Relaxed crystal structures

CaY3Ag4 (P4/mmm), relaxed in r2SCAN:
{"group": "P4/mmm", "cell": {"a": 5.145, "c": 7.253}, "sites": [["Ca", "1a", 0, 0, 0], ["Y", "1b", 0, 0, 0.5], ["Y", "1c", 0.5, 0.5, 0], ["Y", "1d", 0.5, 0.5, 0.5], ["Ag", "4i", 0, 0.5, 0.258]]}

Ca2Ag5Zn5 (Pmmm), relaxed in r2SCAN:
{"group": "Pmmm", "cell": {"a": 4.479, "b": 5.307, "c": 9.482}, "sites": [["Ca", "1a", 0, 0, 0], ["Ca", "1g", 0, 0.5, 0.5], ["Ag", "1d", 0.5, 0, 0.5], ["Ag", "2q", 0, 0, 0.3207], ["Ag", "2r", 0, 0.5, 0.1666], ["Zn", "1f", 0.5, 0.5, 0], ["Zn", "4v", 0.5, 0.2502, 0.2457]]}

CaAg2Zn3 (P6/mmm), relaxed in PBEsol:
{"group": "P6/mmm", "cell": {"a": 5.323, "c": 4.398}, "sites": [["Ca", "1a", 0, 0, 0], ["Ag", "2c", "1/3", "2/3", 0], ["Zn", "3g", 0.5, 0, 0.5]]}

Ca3Ag2Sn (P-3m1), relaxed in r2SCAN:
{"group": "P-3m1", "cell": {"a": 5.269, "c": 12.967}, "sites": [["Ca", "2c", 0, 0, 0.247], ["Ca", "2d", "1/3", "2/3", 0.0802], ["Ca", "2d", "1/3", "2/3", 0.5813], ["Ag", "1a", 0, 0, 0], ["Ag", "1b", 0, 0, 0.5], ["Ag", "2d", "1/3", "2/3", 0.8335], ["Sn", "2d", "1/3", "2/3", 0.3282]]}

Ca3Ag2Sn (Cmcm), relaxed in r2SCAN:
{"group": "Cmcm", "cell": {"a": 4.069, "b": 11.491, "c": 14.301}, "sites": [["Ca", "4c", 0, 0.1297, 0.25], ["Ca", "8f", 0, 0.1478, 0.5791], ["Sn", "4c", 0, 0.4082, 0.25], ["Ag", "8f", 0, 0.434, 0.5841]]}

CaAg2Zn3 (Cmmm), relaxed in r2SCAN:
{"group": "Cmmm", "cell": {"a": 5.703, "b": 9.173, "c": 4.25}, "sites": [["Ca", "2a", 0, 0, 0], ["Zn", "4i", 0, 0.3449, 0], ["Zn", "2c", 0.5, 0, 0.5], ["Ag", "4f", 0.25, 0.25, 0.5]]}
